Relaxed crystal structures

KThP3O10 (P212121), relaxed in r2SCAN:
{"group": "P2_12_12_1", "cell": {"a": 8.253, "b": 10.063, "c": 10.212}, "sites": [["K", "4a", 0.1581, 0.0135, 0.0804], ["Th", "4a", 0.1119, 0.4974, 0.0983], ["P", "4a", 0.0239, 0.6213, 0.759], ["P", "4a", 0.2003, 0.2675, 0.3737], ["P", "4a", 0.2284, 0.7487, 0.3664], ["O", "4a", 0.0111, 0.5337, 0.8776], ["O", "4a", 0.0929, 0.5579, 0.6382], ["O", "4a", 0.1022, 0.3668, 0.2952], ["O", "4a", 0.1221, 0.8631, 0.4079], ["O", "4a", 0.1315, 0.1287, 0.3756], ["O", "4a", 0.1291, 0.75, 0.7948], ["O", "4a", 0.1489, 0.1808, 0.7622], ["O", "4a", 0.1469, 0.6404, 0.2888], ["O", "4a", 0.1717, 0.2996, 0.981], ["O", "4a", 0.2449, 0.3189, 0.5087]]}

ThP2O7 (P212121), relaxed in r2SCAN:
{"group": "P2_12_12_1", "cell": {"a": 8.887, "b": 8.759, "c": 8.948}, "sites": [["Th", "4a", 0.0048, 0.0109, -0.0199], ["P", "4a", 0.3953, 0.3984, 0.4167], ["P", "4a", 0.5911, 0.5929, 0.6158], ["O", "4a", 0.5247, 0.4481, 0.5301], ["O", "4a", 0.4326, 0.4657, 0.2651], ["O", "4a", 0.2457, 0.4555, 0.4762], ["O", "4a", 0.4066, 0.2259, 0.4159], ["O", "4a", 0.5558, 0.5661, 0.7795], ["O", "4a", 0.7586, 0.5887, 0.5847], ["O", "4a", 0.5189, 0.7367, 0.5546]]}

Th(SO4)2 (P4/nnc), relaxed in r2SCAN:
{"group": "P4/nnc", "origin": 1, "cell": {"a": 6.124, "c": 8.785}, "sites": [["Th", "2a", 0, 0, 0], ["S", "4d", 0.5, 0, 0.25], ["O", "16k", 0.3163, 0.0702, 0.1534]]}

ThSi4O10 (P4/ncc), relaxed in r2SCAN:
{"group": "P4/ncc", "origin": 2, "cell": {"a": 7.71, "c": 15.496}, "sites": [["Th", "4b", 0.75, 0.25, 0], ["Si", "16g", 0.5003, 0.9003, 0.153], ["O", "8f", 0.4377, 0.9377, 0.25], ["O", "16g", 0.6897, -0.0126, 0.1377], ["O", "16g", 0.3652, 0.9587, 0.081]]}

ThB2P2O10 (Cc), relaxed in r2SCAN:
{"group": "Cc", "cell": {"a": 21.542, "b": 5.488, "c": 8.389, "beta": 116.25}, "sites": [["Th", "4a", 0, 0.8905, 0.25], ["P", "4a", 0.0942, 0.3284, 0.2361], ["P", "4a", 0.907, 0.6679, 0.7625], ["B", "4a", 0.2268, 0.4445, 0.388], ["B", "4a", 0.2803, 0.3392, 0.7188], ["O", "4a", 0.0481, 0.1998, 0.0617], ["O", "4a", 0.955, 0.801, 0.9351], ["O", "4a", 0.0933, 0.1666, 0.3823], ["O", "4a", 0.9114, 0.8172, 0.6147], ["O", "4a", 0.0719, 0.5879, 0.2474], ["O", "4a", 0.9247, 0.4018, 0.7578], ["O", "4a", 0.1694, 0.3513, 0.2466], ["O", "4a", 0.8311, 0.6701, 0.7433], ["O", "4a", 0.2749, 0.5818, 0.3658], ["O", "4a", 0.2342, 0.407, 0.5548]]}

ThB2P2O10 (P2/c), no spin, relaxed in r2SCAN:
{"group": "P2/c", "cell": {"a": 9.367, "b": 10.995, "c": 8.132, "beta": 83.32}, "sites": [["Th", "2e", 0, 0.6918, 0.25], ["Th", "2e", 0, 0.1979, 0.25], ["P", "4g", 0.1953, 0.9133, 0.116], ["P", "4g", 0.1977, 0.4142, 0.1072], ["B", "4g", 0.4629, 0.8574, 0.107], ["B", "4g", 0.4359, 0.6511, 0.3981], ["O", "4g", 0.0979, 0.8473, 0.005], ["O", "4g", 0.0793, 0.3573, 0.0127], ["O", "4g", 0.1894, 0.8341, 0.2712], ["O", "4g", 0.2084, 0.327, 0.2492], ["O", "4g", 0.1515, 0.0442, 0.1485], ["O", "4g", 0.1622, 0.5439, 0.161], ["O", "4g", 0.3555, 0.9125, 0.0297], ["O", "4g", 0.3391, 0.4264, -0.0162], ["O", "2f", 0.5, 0.9051, 0.25], ["O", "2f", 0.5, 0.6095, 0.25], ["O", "4g", 0.5298, 0.7582, 0.0336]]}

Th4(B12O20)(PO4)4 (P-1), relaxed in r2SCAN:
{"group": "P-1", "cell": {"a": 17.801, "b": 7.179, "c": 6.316, "alpha": 90.05, "beta": 76.3, "gamma": 84.51}, "sites": [["Th", "2i", 0.115, 0.4744, 0.3209], ["Th", "2i", 0.1125, 0.9728, 0.0281], ["P", "2i", 0.0984, 0.977, 0.5507], ["P", "2i", 0.0983, 0.4775, 0.8184], ["B", "2i", 0.3757, 0.2627, 0.6768], ["B", "2i", 0.3726, 0.0674, 0.324], ["B", "2i", 0.3039, 0.3896, 0.0237], ["B", "2i", 0.2984, 0.9309, 0.1046], ["B", "2i", 0.4419, 0.3423, 0.9425], ["B", "2i", 0.4311, 0.8194, 0.0667], ["O", "2i", 0.0987, 0.1461, 0.3966], ["O", "2i", 0.0964, 0.8079, 0.3988], ["O", "2i", 0.0967, 0.6468, 0.9741], ["O", "2i", 0.0992, 0.308, 0.972], ["O", "2i", 0.1676, 0.9574, 0.6525], ["O", "2i", 0.1678, 0.4648, 0.625], ["O", "2i", 0.0275, 0.996, 0.7519], ["O", "2i", 0.0277, 0.4919, 0.7114], ["O", "2i", 0.3786, 0.1834, 0.483], ["O", "2i", 0.234, 0.4564, 0.1501], ["O", "2i", 0.2294, 0.923, 0.0535], ["O", "2i", 0.5077, 0.3086, 0.0189], ["O", "2i", 0.306, 0.301, 0.8276], ["O", "2i", 0.3035, 1.058, 0.2637], ["O", "2i", 0.3727, 0.4026, 0.086], ["O", "2i", 0.3628, 0.8146, 0.0014], ["O", "2i", 0.4432, 0.3022, 0.7295], ["O", "2i", 0.4369, 0.9538, 0.2154]]}

Th3Si(P2O7)4 (P1), relaxed in r2SCAN:
{"group": "P1", "cell": {"a": 8.33, "b": 8.336, "c": 8.311, "alpha": 89.32, "beta": 88.83, "gamma": 89.58}, "sites": [["Si", "1a", 0, 0, 0], ["Th", "1a", 0.5009, 0.5056, -0.0125], ["Th", "1a", -0.0542, 0.4948, 0.5157], ["Th", "1a", 0.4881, -0.0397, 0.4946], ["P", "1a", 0.0769, 0.9025, 0.3601], ["P", "1a", 0.3563, 0.0971, 0.9118], ["P", "1a", 0.9091, 0.3525, 0.1008], ["P", "1a", 0.905, 0.069, 0.6381], ["P", "1a", 0.6357, 0.9249, 0.0792], ["P", "1a", 0.0791, 0.6327, 0.9282], ["P", "1a", 0.3647, 0.3681, 0.3943], ["P", "1a", 0.5673, 0.5686, 0.5826], ["O", "1a", 0.0102, 0.9819, 0.2106], ["O", "1a", 0.2115, 0.0131, 0.9851], ["O", "1a", 0.99, 0.2121, 0.0166], ["O", "1a", 0.9897, 0.0113, 0.7882], ["O", "1a", 0.7886, 0.9942, 0.0086], ["O", "1a", 0.0075, 0.7884, 0.9884], ["O", "1a", 0.2584, 0.8887, 0.3615], ["O", "1a", 0.3546, 0.2789, 0.9219], ["O", "1a", 0.9075, 0.3451, 0.2826], ["O", "1a", 0.7469, -0.0131, 0.6053], ["O", "1a", 0.5964, 0.7602, 0.0166], ["O", "1a", 0.0192, 0.5861, 0.7645], ["O", "1a", -0.0002, 0.7427, 0.4016], ["O", "1a", 0.3939, 0.0421, 0.7413], ["O", "1a", 0.7415, 0.3861, 0.0388], ["O", "1a", 0.8876, 0.2504, 0.6324], ["O", "1a", 0.6302, 0.9283, 0.2614], ["O", "1a", 0.261, 0.6292, 0.9349], ["O", "1a", 0.0328, 0.0269, 0.4991], ["O", "1a", 0.5013, 0.0478, 0.0238], ["O", "1a", 0.0201, 0.5033, 0.0587], ["O", "1a", 0.4211, 0.4673, 0.2503], ["O", "1a", 0.1977, 0.4139, 0.4508], ["O", "1a", 0.3917, 0.1907, 0.3733], ["O", "1a", 0.648, 0.5258, 0.7398], ["O", "1a", 0.6916, 0.6011, 0.451], ["O", "1a", 0.4454, 0.7031, 0.5984], ["O", "1a", 0.4774, 0.4068, 0.5427]]}

Th2Si(P2O7)3 (P-1), no spin, relaxed in r2SCAN:
{"group": "P-1", "cell": {"a": 6.934, "b": 8.497, "c": 8.743, "alpha": 109.3, "beta": 99.57, "gamma": 111.15}, "sites": [["Th", "2i", 0.3505, 0.3256, 0.6213], ["Si", "1a", 0, 0, 0], ["P", "2i", 0.1572, 0.4049, 0.998], ["P", "2i", 0.1606, 0.8955, 0.6898], ["P", "2i", 0.4451, 0.167, 0.2709], ["O", "1c", 0, 0.5, 0], ["O", "2i", 0.0136, 0.8821, 0.8012], ["O", "2i", 0.019, 0.7513, 0.5096], ["O", "2i", 0.0285, 0.1995, 0.9543], ["O", "2i", 0.26, 0.4332, 0.8633], ["O", "2i", 0.2784, 0.0889, 0.7025], ["O", "2i", 0.2883, 0.0954, 0.0925], ["O", "2i", 0.3176, 0.5136, 0.1796], ["O", "2i", 0.3432, 0.8456, 0.7669], ["O", "2i", 0.3648, 0.0748, 0.3835], ["O", "2i", 0.4775, 0.6241, 0.6206]]}

Th2Si(P2O7)3 (P-1), relaxed in r2SCAN:
{"group": "P-1", "cell": {"a": 6.933, "b": 8.498, "c": 8.741, "alpha": 109.29, "beta": 99.57, "gamma": 111.16}, "sites": [["Th", "2i", 0.3505, 0.3256, 0.6213], ["Si", "1a", 0, 0, 0], ["P", "2i", 0.1571, 0.4048, 0.9981], ["P", "2i", 0.1609, 0.8957, 0.6899], ["P", "2i", 0.4451, 0.167, 0.271], ["O", "1c", 0, 0.5, 0], ["O", "2i", 0.0136, 0.8823, 0.8012], ["O", "2i", 0.0193, 0.7517, 0.5095], ["O", "2i", 0.0283, 0.1995, 0.9544], ["O", "2i", 0.2601, 0.4332, 0.8634], ["O", "2i", 0.2789, 0.0892, 0.7028], ["O", "2i", 0.2884, 0.0955, 0.0925], ["O", "2i", 0.3174, 0.5135, 0.1797], ["O", "2i", 0.3432, 0.8456, 0.7669], ["O", "2i", 0.3648, 0.0748, 0.3836], ["O", "2i", 0.4774, 0.624, 0.6206]]}

Th2Si(P2O7)3 (P-1), relaxed in PBEsol:
{"group": "P-1", "cell": {"a": 6.94, "b": 8.519, "c": 8.757, "alpha": 109.22, "beta": 99.59, "gamma": 111.18}, "sites": [["Th", "2i", 0.3509, 0.3266, 0.6214], ["Si", "1a", 0, 0, 0], ["P", "2i", 0.1579, 0.4046, 0.997], ["P", "2i", 0.1604, 0.8965, 0.6883], ["P", "2i", 0.4442, 0.1682, 0.2735], ["O", "1c", 0, 0.5, 0], ["O", "2i", 0.0146, 0.8826, 0.8015], ["O", "2i", 0.0156, 0.752, 0.508], ["O", "2i", 0.0287, 0.1993, 0.9544], ["O", "2i", 0.258, 0.4315, 0.8599], ["O", "2i", 0.2792, 0.0903, 0.7008], ["O", "2i", 0.2887, 0.0952, 0.0933], ["O", "2i", 0.321, 0.5149, 0.1783], ["O", "2i", 0.3429, 0.8446, 0.7637], ["O", "2i", 0.363, 0.0772, 0.3875], ["O", "2i", 0.4783, 0.6222, 0.6189]]}

Th2Si(P2O7)3 (P63/m), relaxed in r2SCAN:
{"group": "P6_3/m", "cell": {"a": 9.186, "c": 12.51}, "sites": [["Th", "4f", "1/3", "2/3", 0.0284], ["Si", "2b", 0, 0, 0], ["P", "12i", 0.0182, 0.3, 0.63], ["O", "6h", 0.2857, 0.2194, 0.25], ["O", "12i", 0.0481, 0.8734, 0.082], ["O", "12i", 0.1181, 0.6525, 0.1306], ["O", "12i", 0.1785, 0.4354, 0.5787]]}

Th2Si(P2O7)3 (P21/m), no spin, relaxed in r2SCAN:
{"group": "P2_1/m", "cell": {"a": 8.702, "b": 12.585, "c": 8.78, "beta": 115.9}, "sites": [["Si", "2a", 0, 0, 0], ["Th", "4f", 0.343, 0.0201, 0.642], ["P", "4f", 0.3062, 0.8705, 0.9804], ["P", "4f", 0.9776, 0.13, 0.6931], ["P", "4f", 0.2583, 0.133, 0.285], ["O", "2e", 0.7558, 0.25, 0.0584], ["O", "2e", -0.035, 0.25, 0.74], ["O", "2e", 0.3224, 0.25, 0.276], ["O", "4f", 0.9216, 0.0703, 0.8108], ["O", "4f", 0.847, 0.1104, 0.5124], ["O", "4f", 0.1456, 0.933, 0.9432], ["O", "4f", 0.3783, 0.9036, 0.858], ["O", "4f", 0.1591, 0.1074, 0.7235], ["O", "4f", 0.1533, 0.1019, 0.1014], ["O", "4f", 0.4397, 0.8774, 0.1636], ["O", "4f", 0.1723, 0.1288, 0.4016], ["O", "4f", 0.5758, 0.9309, 0.6254]]}

Th2Si(P2O7)3 (P21/m), relaxed in r2SCAN:
{"group": "P2_1/m", "cell": {"a": 8.703, "b": 12.582, "c": 8.781, "beta": 115.9}, "sites": [["Si", "2a", 0, 0, 0], ["Th", "4f", 0.343, 0.02, 0.642], ["P", "4f", 0.3063, 0.8705, 0.9804], ["P", "4f", 0.9777, 0.13, 0.6932], ["P", "4f", 0.2582, 0.133, 0.285], ["O", "2e", 0.7559, 0.25, 0.0583], ["O", "2e", 0.9653, 0.25, 0.7401], ["O", "2e", 0.3223, 0.25, 0.2762], ["O", "4f", 0.9217, 0.0703, 0.8109], ["O", "4f", 0.8469, 0.1105, 0.5124], ["O", "4f", 0.1458, 0.9331, 0.9434], ["O", "4f", 0.3783, 0.9036, 0.8579], ["O", "4f", 0.159, 0.1073, 0.7233], ["O", "4f", 0.1531, 0.102, 0.1014], ["O", "4f", 0.4399, 0.8774, 0.1636], ["O", "4f", 0.1722, 0.1288, 0.4017], ["O", "4f", 0.5761, 0.931, 0.6255]]}

Th2Si(P2O7)3 (P21/m), relaxed in PBE0:
{"group": "P2_1/m", "cell": {"a": 9.215, "b": 12.486, "c": 9.314, "beta": 119.56}, "sites": [["Si", "2a", 0, 0, 0], ["Th", "4f", 0.3333, 0.0147, 0.6646], ["P", "4f", 0.2996, 0.869, 0.9915], ["P", "4f", 0.9785, 0.1287, 0.699], ["P", "4f", 0.283, 0.129, 0.284], ["O", "2e", 0.7713, 0.25, 0.0382], ["O", "2e", 0.9748, 0.25, 0.7443], ["O", "2e", 0.3303, 0.25, 0.2773], ["O", "4f", 0.9383, 0.0701, 0.8168], ["O", "4f", 0.8423, 0.1096, 0.5232], ["O", "4f", 0.1618, 0.9386, 0.9811], ["O", "4f", 0.3377, 0.8971, 0.8552], ["O", "4f", 0.1487, 0.1045, 0.7202], ["O", "4f", 0.1356, 0.1065, 0.1148], ["O", "4f", 0.4568, 0.8732, 0.1581], ["O", "4f", 0.2483, 0.1155, 0.426], ["O", "4f", 0.5608, 0.9318, 0.6816]]}

Th2Si(P2O7)3 (P21), relaxed in r2SCAN:
{"group": "P2_1", "cell": {"a": 15.037, "b": 8.312, "c": 6.606, "beta": 91.92}, "sites": [["Si", "2a", 0.7495, 0, 0.7493], ["Th", "2a", 0.1009, 0.0228, 0.7181], ["Th", "2a", 0.3981, -0.0045, 0.7767], ["P", "2a", 0.9134, 0.9328, 0.0442], ["P", "2a", 0.8834, 0.1022, 0.4361], ["P", "2a", 0.5868, 0.082, 0.4568], ["P", "2a", 0.6119, 0.9118, 0.0578], ["P", "2a", 0.2721, 0.858, 0.119], ["P", "2a", 0.2349, 0.1427, 0.396], ["O", "2a", 0.8517, 0.9521, 0.8606], ["O", "2a", 0.0082, 0.9578, 0.9819], ["O", "2a", 0.9006, 0.7751, 0.1539], ["O", "2a", 0.8, 0.0179, 0.5089], ["O", "2a", 0.9673, 0.038, 0.538], ["O", "2a", 0.8765, 0.284, 0.4443], ["O", "2a", 0.8867, 0.0714, 0.1971], ["O", "2a", 0.6466, 0.0447, 0.6387], ["O", "2a", 0.4904, 0.063, 0.5137], ["O", "2a", 0.606, 0.2452, 0.3673], ["O", "2a", 0.699, 0.9831, 0.9881], ["O", "2a", 0.5306, 0.9851, 0.9546], ["O", "2a", 0.6113, 0.7297, 0.0481], ["O", "2a", 0.6091, -0.0528, 0.2952], ["O", "2a", 0.219, 0.9343, 0.9431], ["O", "2a", 0.3673, 0.8365, 0.0572], ["O", "2a", 0.2288, 0.7093, 0.203], ["O", "2a", 0.2666, 0.1189, 0.6182], ["O", "2a", 0.135, 0.1275, 0.3897], ["O", "2a", 0.2726, 0.2901, 0.297], ["O", "2a", 0.2793, -0.0107, 0.295]]}

Th2Si(P2O7)3 (P-3c1), relaxed in r2SCAN:
{"group": "P-3c1", "cell": {"a": 9.113, "c": 12.773}, "sites": [["Si", "2b", 0, 0, 0], ["Th", "4d", "1/3", "2/3", 0.0011], ["P", "12g", 0.2898, 0.9998, 0.13], ["O", "12g", 0.119, 0.9389, 0.0787], ["O", "12g", 0.4259, 0.1774, 0.0996], ["O", "12g", 0.3506, 0.874, 0.1119], ["O", "6f", 0.2486, 0, 0.25]]}
